Relaxed structures: P42/mmc PtS(112) on Fd-3m Si(100)

3 cells of PtS(112) on 8 of Si(100), with [11-1] along [011]; the film is strained by +4.2% and −2.2% in the plane and −0.9% along its normal. The learned potential PET-MAD placed the film on the substrate, for up to three pairs of terminations. DFT then relaxed up to 6 Å on each side of the interface, with the rest of the substrate held and the rest of the film rigid, and the same atoms of each slab alone.

The interface (16 H, 72 Pt, 72 S and 136 Si atoms), relaxed in r2SCAN+rVV10:
296
Lattice="7.6806 0 0 0 15.3612 0 0 0 60.48" pbc="T T F"
H 1.923 1.659 7.493
H 5.763 1.659 7.493
H 1.923 5.5 7.493
H 5.763 5.5 7.493
H 1.923 9.34 7.493
H 5.763 9.34 7.493
H 1.923 13.18 7.493
H 5.763 13.18 7.493
H 1.915 3.691 8.643
H 5.755 3.691 8.643
H 1.915 7.531 8.643
H 5.755 7.531 8.643
H 1.915 11.371 8.643
H 5.755 11.371 8.643
H 1.915 15.211 8.643
H 5.755 15.211 8.643
Si 1.92 2.223 8.867
Si 5.76 2.223 8.867
Si 1.92 6.063 8.867
Si 5.76 6.063 8.867
Si 1.92 9.904 8.867
Si 5.76 9.904 8.867
Si 1.92 13.744 8.867
Si 5.76 13.744 8.867
Si 3.839 1.895 10.158
Si 7.679 1.895 10.158
Si 3.839 5.736 10.158
Si 7.679 5.736 10.158
Si 3.839 9.576 10.158
Si 7.679 9.576 10.158
Si 3.839 13.416 10.158
Si 7.679 13.416 10.158
Si 0 3.818 11.515
Si 3.841 3.818 11.515
Si 0 7.658 11.515
Si 3.841 7.658 11.515
Si 0 11.498 11.515
Si 3.841 11.498 11.515
Si 0 15.339 11.515
Si 3.841 15.339 11.515
Si 1.92 0.002 12.871
Si 5.76 0.002 12.871
Si 1.92 3.842 12.871
Si 5.76 3.842 12.871
Si 1.92 7.683 12.871
Si 5.76 7.683 12.871
Si 1.92 11.523 12.871
Si 5.76 11.523 12.871
Si 1.92 1.92 14.225
Si 5.76 1.92 14.225
Si 1.92 5.76 14.225
Si 5.76 5.76 14.225
Si 1.92 9.601 14.225
Si 5.76 9.601 14.225
Si 1.92 13.441 14.225
Si 5.76 13.441 14.225
Si 0 1.92 15.583
Si 3.84 1.92 15.583
Si 0 5.76 15.583
Si 3.84 5.76 15.583
Si 0 9.601 15.583
Si 3.84 9.601 15.583
Si 0 13.441 15.583
Si 3.84 13.441 15.583
Si 0 0 16.941
Si 3.84 0 16.941
Si 0 3.84 16.941
Si 3.84 3.84 16.941
Si 0 7.681 16.941
Si 3.84 7.681 16.941
Si 0 11.521 16.941
Si 3.84 11.521 16.941
Si 1.92 0 18.299
Si 5.76 0 18.299
Si 1.92 3.84 18.299
Si 5.76 3.84 18.299
Si 1.92 7.681 18.299
Si 5.76 7.681 18.299
Si 1.92 11.521 18.299
Si 5.76 11.521 18.299
Si 1.92 1.92 19.656
Si 5.76 1.92 19.656
Si 1.92 5.76 19.656
Si 5.76 5.76 19.656
Si 1.92 9.601 19.656
Si 5.76 9.601 19.656
Si 1.92 13.441 19.656
Si 5.76 13.441 19.656
Si 0 1.92 21.014
Si 3.84 1.92 21.014
Si 0 5.76 21.014
Si 3.84 5.76 21.014
Si 0 9.601 21.014
Si 3.84 9.601 21.014
Si 0 13.441 21.014
Si 3.84 13.441 21.014
Si 0 0 22.372
Si 3.84 0 22.372
Si 0 3.84 22.372
Si 3.84 3.84 22.372
Si 0 7.681 22.372
Si 3.84 7.681 22.372
Si 0 11.521 22.372
Si 3.84 11.521 22.372
Si 1.92 0 23.73
Si 5.76 0 23.73
Si 1.92 3.84 23.73
Si 5.76 3.84 23.73
Si 1.92 7.681 23.73
Si 5.76 7.681 23.73
Si 1.92 11.521 23.73
Si 5.76 11.521 23.73
Si 1.92 1.92 25.087
Si 5.76 1.92 25.087
Si 1.92 5.76 25.087
Si 5.76 5.76 25.087
Si 1.92 9.601 25.087
Si 5.76 9.601 25.087
Si 1.92 13.441 25.087
Si 5.76 13.441 25.087
Si 3.846 1.878 26.392
Si 0.005 13.481 26.393
Si 0.003 2.012 26.458
Si 3.858 5.749 26.469
Si 7.649 5.794 26.489
Si 0.017 9.611 26.469
Si 3.809 9.567 26.488
Si 3.843 13.347 26.458
Si 7.579 0.048 27.712
Si 4.047 3.752 27.741
Si 0.208 11.606 27.741
Si 3.739 15.31 27.712
Si 0.067 3.897 27.915
Si 3.689 7.657 27.884
Si 7.529 7.704 27.884
Si 3.908 11.462 27.916
Si 5.632 0.048 29.038
Si 2.151 3.832 29.043
Si 5.993 11.525 29.043
Si 1.792 15.309 29.038
Si 1.728 7.687 29.278
Si 5.567 7.671 29.28
Si 5.845 3.742 29.354
Si 2.005 11.615 29.354
Si 2.015 1.873 30.243
Si 5.855 13.483 30.244
Si 5.299 5.707 30.526
Si 1.459 9.649 30.525
Si 5.49 1.719 30.646
Si 1.65 13.637 30.645
Si 2.895 5.331 30.691
Si 6.736 10.024 30.69
Pt 0.99 6.441 31.082
Pt 4.83 8.916 31.084
Pt 3.589 1.615 31.947
Pt 7.43 13.74 31.947
S 7.037 0.83 32.152
Pt 0.922 2.456 32.225
S 6.598 6.235 32.202
S 2.756 9.116 32.201
Pt 4.763 12.898 32.225
S 3.197 14.524 32.151
S 2.807 3.838 32.383
S 6.649 11.516 32.382
S 4.329 1.271 34.249
S 0.341 3.773 34.197
Pt 6.102 5.109 34.178
S 4.182 6.402 34.168
S 0.341 8.948 34.168
Pt 2.26 10.242 34.178
S 4.18 11.577 34.195
Pt 6.273 0.069 34.26
Pt 2.353 4.994 34.334
Pt 6.193 10.356 34.332
S 0.489 14.079 34.251
Pt 2.433 15.283 34.26
S 1.85 1.233 36.091
Pt 7.561 2.516 36.062
Pt 3.761 2.575 36.087
S 5.675 3.874 36.08
S 1.839 6.382 36.097
Pt 3.77 7.641 36.097
Pt 7.61 7.709 36.097
S 5.679 8.968 36.095
S 1.835 11.476 36.081
Pt 3.72 12.833 36.061
Pt 7.601 12.774 36.087
S 5.69 14.117 36.089
S 7.136 1.292 37.98
S 3.297 3.816 37.98
Pt 1.378 5.114 37.982
Pt 5.215 5.116 37.979
S 7.136 6.412 37.98
S 3.297 8.936 37.98
Pt 1.378 10.234 37.982
Pt 5.215 10.237 37.979
S 7.136 11.533 37.98
S 3.297 14.056 37.98
Pt 1.378 15.354 37.982
Pt 5.215 15.357 37.979
S 4.803 1.256 39.88
Pt 2.883 2.553 39.882
Pt 6.721 2.556 39.879
S 0.961 3.852 39.88
S 4.803 6.376 39.88
Pt 2.883 7.674 39.882
Pt 6.721 7.676 39.879
S 0.961 8.973 39.88
S 4.803 11.496 39.88
Pt 2.883 12.794 39.882
Pt 6.721 12.797 39.879
S 0.961 14.093 39.88
S 2.467 1.292 41.78
S 6.309 3.816 41.78
Pt 0.546 5.116 41.779
Pt 4.389 5.114 41.782
S 2.467 6.412 41.78
S 6.309 8.936 41.78
Pt 0.546 10.237 41.779
Pt 4.389 10.234 41.782
S 2.467 11.533 41.78
S 6.309 14.056 41.78
Pt 0.546 15.357 41.779
Pt 4.389 15.354 41.782
S 0.134 1.256 43.68
Pt 2.052 2.556 43.679
Pt 5.895 2.553 43.681
S 3.973 3.852 43.68
S 0.134 6.376 43.68
Pt 2.052 7.676 43.679
Pt 5.895 7.674 43.681
S 3.973 8.973 43.68
S 0.134 11.496 43.68
Pt 2.052 12.797 43.679
Pt 5.895 12.794 43.681
S 3.973 14.093 43.68
S 5.479 1.292 45.58
S 1.64 3.816 45.58
Pt 3.558 5.116 45.579
Pt 7.401 5.114 45.582
S 5.479 6.412 45.58
S 1.64 8.936 45.58
Pt 3.558 10.237 45.579
Pt 7.401 10.234 45.582
S 5.479 11.533 45.58
S 1.64 14.056 45.58
Pt 3.558 15.357 45.579
Pt 7.401 15.354 45.582
S 3.146 1.256 47.48
Pt 1.226 2.553 47.481
Pt 5.064 2.556 47.479
S 6.985 3.852 47.48
S 3.146 6.376 47.48
Pt 1.226 7.674 47.481
Pt 5.064 7.676 47.479
S 6.985 8.973 47.48
S 3.146 11.496 47.48
Pt 1.226 12.794 47.481
Pt 5.064 12.797 47.479
S 6.985 14.093 47.48
Pt 6.5 0.031 49.323
Pt 2.661 5.073 49.322
Pt 6.5 5.151 49.323
Pt 2.661 10.193 49.322
Pt 6.5 10.272 49.323
Pt 2.661 15.314 49.322
S 0.768 1.276 49.353
S 4.608 3.829 49.353
S 0.768 6.396 49.353
S 4.608 8.949 49.353
S 0.768 11.517 49.353
S 4.608 14.069 49.353
S 6.029 1.288 51.212
S 2.188 3.811 51.207
S 6.029 6.408 51.212
S 2.188 8.931 51.207
S 6.029 11.529 51.212
S 2.188 14.051 51.207
Pt 0.316 2.481 51.316
Pt 4.159 2.62 51.316
Pt 0.316 7.602 51.316
Pt 4.159 7.74 51.316
Pt 0.316 12.722 51.316
Pt 4.159 12.861 51.316
Pt 1.536 0.183 52.757
Pt 5.375 4.911 52.755
Pt 1.536 5.303 52.757
Pt 5.375 10.032 52.755
Pt 1.536 10.423 52.757
Pt 5.375 15.152 52.755
S 3.546 1.195 53.059
S 7.387 3.901 53.064
S 3.546 6.315 53.059
S 7.387 9.021 53.064
S 3.546 11.436 53.059
S 7.387 14.142 53.064

The strained slab of P42/mmc PtS(112) alone (72 Pt and 72 S atoms), relaxed in r2SCAN+rVV10:
144
Lattice="7.6806 0 0 0 15.3612 0 0 0 34.56" pbc="T T F"
S 6.711 1.313 6.918
S 2.871 3.768 6.918
S 6.711 6.434 6.918
S 2.871 8.889 6.918
S 6.711 11.554 6.918
S 2.871 14.009 6.918
Pt 0.999 2.392 7.204
Pt 4.838 2.688 7.202
Pt 0.999 7.512 7.204
Pt 4.838 7.808 7.202
Pt 0.999 12.633 7.204
Pt 4.838 12.929 7.202
Pt 2.305 0.041 8.702
Pt 6.145 5.042 8.703
Pt 2.305 5.161 8.702
Pt 6.145 10.162 8.703
Pt 2.304 10.281 8.702
Pt 6.145 15.282 8.702
S 4.275 1.244 8.79
S 0.434 3.838 8.79
S 4.275 6.364 8.79
S 0.434 8.958 8.79
S 4.275 11.484 8.79
S 0.434 14.079 8.79
S 1.868 1.259 10.654
Pt 3.817 2.496 10.679
Pt 7.657 2.586 10.679
S 5.708 3.823 10.653
S 1.868 6.379 10.654
Pt 3.817 7.616 10.678
Pt 7.657 7.707 10.679
S 5.708 8.944 10.653
S 1.868 11.5 10.654
Pt 3.817 12.737 10.679
Pt 7.658 12.827 10.679
S 5.708 14.064 10.653
S 7.166 1.279 12.533
S 3.327 3.803 12.533
Pt 1.407 5.101 12.534
Pt 5.245 5.103 12.531
S 7.166 6.399 12.533
S 3.327 8.923 12.533
Pt 1.407 10.221 12.534
Pt 5.245 10.224 12.531
S 7.166 11.52 12.533
S 3.327 14.043 12.533
Pt 1.407 15.341 12.534
Pt 5.245 15.344 12.531
S 4.833 1.242 14.433
Pt 2.913 2.54 14.434
Pt 6.751 2.543 14.431
S 0.991 3.839 14.433
S 4.833 6.363 14.433
Pt 2.913 7.661 14.434
Pt 6.751 7.663 14.431
S 0.991 8.96 14.433
S 4.833 11.483 14.433
Pt 2.913 12.781 14.434
Pt 6.751 12.784 14.431
S 0.991 14.08 14.433
S 2.497 1.279 16.333
S 6.338 3.803 16.333
Pt 0.576 5.103 16.331
Pt 4.419 5.101 16.334
S 2.497 6.399 16.333
S 6.338 8.923 16.333
Pt 0.576 10.224 16.331
Pt 4.419 10.221 16.334
S 2.497 11.52 16.333
S 6.338 14.043 16.333
Pt 0.576 15.344 16.331
Pt 4.419 15.341 16.334
S 0.164 1.242 18.233
Pt 2.082 2.543 18.231
Pt 5.925 2.54 18.234
S 4.003 3.839 18.233
S 0.164 6.363 18.233
Pt 2.082 7.663 18.231
Pt 5.925 7.661 18.234
S 4.003 8.96 18.233
S 0.164 11.483 18.233
Pt 2.082 12.784 18.231
Pt 5.925 12.781 18.234
S 4.003 14.08 18.233
S 5.509 1.279 20.133
S 1.67 3.803 20.133
Pt 3.588 5.103 20.131
Pt 7.431 5.101 20.134
S 5.509 6.399 20.133
S 1.67 8.923 20.133
Pt 3.588 10.224 20.131
Pt 7.431 10.221 20.134
S 5.509 11.52 20.133
S 1.67 14.043 20.133
Pt 3.588 15.344 20.131
Pt 7.431 15.341 20.134
S 3.175 1.242 22.033
Pt 1.256 2.54 22.034
Pt 5.094 2.543 22.032
S 7.015 3.839 22.033
S 3.175 6.363 22.033
Pt 1.256 7.661 22.034
Pt 5.094 7.663 22.032
S 7.015 8.96 22.033
S 3.175 11.483 22.033
Pt 1.256 12.781 22.034
Pt 5.094 12.784 22.032
S 7.015 14.08 22.033
Pt 6.53 0.018 23.876
S 0.798 1.263 23.906
S 4.638 3.816 23.906
Pt 2.691 5.06 23.875
Pt 6.53 5.138 23.876
S 0.798 6.383 23.906
S 4.638 8.936 23.906
Pt 2.691 10.18 23.875
Pt 6.53 10.259 23.876
S 0.798 11.504 23.906
S 4.638 14.056 23.906
Pt 2.691 15.301 23.875
S 6.059 1.275 25.764
S 2.218 3.798 25.759
S 6.059 6.395 25.764
S 2.218 8.918 25.759
S 6.059 11.516 25.764
S 2.218 14.038 25.759
Pt 0.346 2.468 25.869
Pt 4.189 2.607 25.869
Pt 0.346 7.589 25.869
Pt 4.189 7.727 25.869
Pt 0.346 12.709 25.869
Pt 4.189 12.848 25.869
Pt 1.566 0.17 27.309
Pt 5.405 4.898 27.308
Pt 1.566 5.29 27.309
Pt 5.405 10.019 27.308
Pt 1.566 10.41 27.309
Pt 5.405 15.139 27.308
S 3.576 1.182 27.612
S 7.417 3.888 27.617
S 3.576 6.302 27.612
S 7.417 9.008 27.617
S 3.576 11.423 27.612
S 7.417 14.129 27.617
